Relaxed structures: Fm-3m TbAs(100) on Immm Na2PtO2(001)

5 cells of TbAs(100) on 6 of Na2PtO2(001), with [031] along [010]; the film is strained by +2.2% and −1.4% in the plane and +0.1% along its normal. The learned potential PET-MAD placed the film on the substrate, for up to three pairs of terminations. DFT then relaxed up to 6 Å on each side of the interface, with the rest of the substrate held and the rest of the film rigid, and the same atoms of each slab alone.

The interface (20 As, 48 Na, 48 O, 24 Pt and 20 Tb atoms), relaxed in r2SCAN+rVV10:
160
Lattice="0 9.0776 0 -9.4078 0 0 0 0 43.2" pbc="T T F"
Na -6.273 0.01 7.413
Na -3.137 0.01 7.413
Na -0.001 0.01 7.413
Na -6.273 4.548 7.413
Na -3.137 4.548 7.413
Na -0.001 4.548 7.413
O -9.403 2.278 7.584
O -6.267 2.278 7.584
O -3.131 2.278 7.584
O -9.403 6.817 7.584
O -6.267 6.817 7.584
O -3.131 6.817 7.584
Pt -7.836 2.269 8.884
Pt -4.7 2.269 8.884
Pt -1.564 2.269 8.884
Pt -7.836 6.808 8.884
Pt -4.7 6.808 8.884
Pt -1.564 6.808 8.884
O -9.403 2.271 10.216
O -6.267 2.271 10.216
O -3.131 2.271 10.216
O -9.403 6.81 10.216
O -6.267 6.81 10.216
O -3.131 6.81 10.216
Na -6.275 0.001 10.601
Na -3.139 0.001 10.601
Na -0.003 0.001 10.601
Na -6.275 4.54 10.601
Na -3.139 4.54 10.601
Na -0.003 4.54 10.601
Na -7.834 2.269 11.949
Na -4.698 2.269 11.949
Na -1.562 2.269 11.949
Na -7.834 6.808 11.949
Na -4.698 6.808 11.949
Na -1.562 6.808 11.949
O -7.84 0 12.304
O -4.704 0 12.304
O -1.568 0 12.304
O -7.84 4.539 12.304
O -4.704 4.539 12.304
O -1.568 4.539 12.304
Pt -6.272 0 13.628
Pt -3.136 0 13.628
Pt 0 0 13.628
Pt -6.272 4.539 13.628
Pt -3.136 4.539 13.628
Pt 0 4.539 13.628
O -7.84 0 14.953
O -4.704 0 14.953
O -1.568 0 14.953
O -7.84 4.539 14.953
O -4.704 4.539 14.953
O -1.568 4.539 14.953
Na -7.84 2.269 15.274
Na -4.704 2.269 15.274
Na -1.568 2.269 15.274
Na -7.84 6.808 15.274
Na -4.704 6.808 15.274
Na -1.568 6.808 15.274
Na -6.272 0 16.658
Na -3.136 0 16.658
Na 0 0 16.658
Na -6.272 4.539 16.658
Na -3.136 4.539 16.658
Na 0 4.539 16.658
O -6.272 2.269 16.979
O -3.136 2.269 16.979
O 0 2.269 16.979
O -6.272 6.808 16.979
O -3.136 6.808 16.979
O 0 6.808 16.979
Pt -7.84 2.269 18.304
Pt -4.704 2.269 18.304
Pt -1.568 2.269 18.304
Pt -7.84 6.808 18.304
Pt -4.704 6.808 18.304
Pt -1.568 6.808 18.304
O -0.004 2.226 19.619
O -6.271 2.301 19.621
O -3.137 2.266 19.621
O -3.135 6.811 19.621
O -0.001 6.776 19.62
O -6.268 6.851 19.619
Na -3.134 4.539 19.941
Na -6.258 0.045 19.972
Na -3.14 0 19.992
Na -9.375 4.491 19.953
Na -6.3 4.586 19.953
Na -0.02 9.032 19.972
Na -7.855 2.27 21.308
Na -4.717 2.407 21.336
Na -1.552 6.672 21.334
Na -7.826 6.806 21.307
Na -1.591 2.129 21.351
Na -4.679 6.95 21.353
O -1.482 4.341 21.633
O -4.782 4.737 21.631
O -7.843 9.075 21.616
O -7.836 4.538 21.748
O -4.602 0.196 21.79
O -1.681 8.882 21.789
Pt -3.132 4.545 22.88
Pt -6.283 0.16 22.983
Pt -0.013 4.385 23.045
Pt -6.251 4.705 23.043
Pt -9.407 8.928 22.981
Pt -3.14 0.009 23.195
O -7.847 0.012 24.234
O -1.668 4.139 24.199
O -4.597 4.965 24.194
O -4.865 0.393 24.421
Na -7.697 2.273 24.377
Na -7.96 6.827 24.37
O -1.415 8.714 24.422
Na -1.217 1.916 24.505
Na -4.415 2.662 24.501
O -7.835 4.55 24.454
Na -1.85 6.44 24.497
Na -5.04 7.188 24.512
Tb -7.834 4.553 26.837
Tb -5.847 0.791 26.96
As -8.831 1.889 27.021
As -6.836 7.218 27.02
Tb -0.411 8.317 26.951
As -3.13 0.015 27.108
As -5.014 3.568 27.122
As -1.246 5.54 27.121
Tb -2.208 2.825 27.355
Tb -4.051 6.283 27.357
As -5.961 0.892 29.95
As -0.298 8.215 29.947
Tb -3.128 0.015 30.014
Tb -8.739 1.836 29.955
Tb -5.076 3.609 30.013
As -7.833 4.554 29.968
Tb -1.183 5.498 30.012
Tb -6.929 7.271 29.955
As -2.183 2.756 30.074
As -4.075 6.351 30.075
As -3.13 0.015 32.889
Tb -5.951 0.923 32.919
As -8.775 1.831 32.889
Tb -2.188 2.738 32.919
As -5.012 3.647 32.889
Tb -7.832 4.554 32.919
As -1.249 5.462 32.889
Tb -4.069 6.369 32.919
As -6.894 7.277 32.889
Tb -0.306 8.185 32.919
Tb -3.131 0.017 35.707
Tb -8.776 1.833 35.707
Tb -5.013 3.648 35.707
Tb -1.25 5.464 35.707
Tb -6.894 7.279 35.707
As -5.951 0.924 35.849
As -2.188 2.74 35.849
As -7.832 4.555 35.849
As -4.069 6.371 35.849
As -0.306 8.187 35.849

The strained slab of Fm-3m TbAs(100) alone (20 As and 20 Tb atoms), relaxed in r2SCAN+rVV10:
40
Lattice="0 9.0776 0 -9.4078 0 0 0 0 22.4" pbc="T T F"
As -3.128 0.02 6.806
As -8.772 1.835 6.806
As -5.009 3.651 6.806
As -1.246 5.466 6.806
As -6.891 7.282 6.806
Tb -5.952 0.928 6.953
Tb -2.189 2.744 6.953
Tb -7.834 4.559 6.953
Tb -4.071 6.375 6.953
Tb -0.308 8.19 6.953
Tb -3.128 0.018 9.735
Tb -8.773 1.834 9.735
Tb -5.01 3.649 9.735
Tb -1.247 5.465 9.735
Tb -6.891 7.28 9.735
As -5.951 0.926 9.774
As -2.188 2.742 9.774
As -7.832 4.557 9.774
As -4.069 6.373 9.774
As -0.306 8.188 9.774
As -3.129 0.016 12.633
As -8.774 1.832 12.633
As -5.011 3.647 12.633
As -1.248 5.463 12.633
As -6.893 7.278 12.633
Tb -5.95 0.924 12.663
Tb -2.187 2.739 12.663
Tb -7.831 4.555 12.663
Tb -4.068 6.37 12.663
Tb -0.305 8.186 12.663
Tb -3.13 0.018 15.451
Tb -8.775 1.834 15.451
Tb -5.012 3.649 15.451
Tb -1.249 5.465 15.451
Tb -6.894 7.28 15.451
As -5.95 0.925 15.594
As -2.187 2.741 15.594
As -7.832 4.556 15.594
As -4.068 6.372 15.594
As -0.305 8.188 15.594
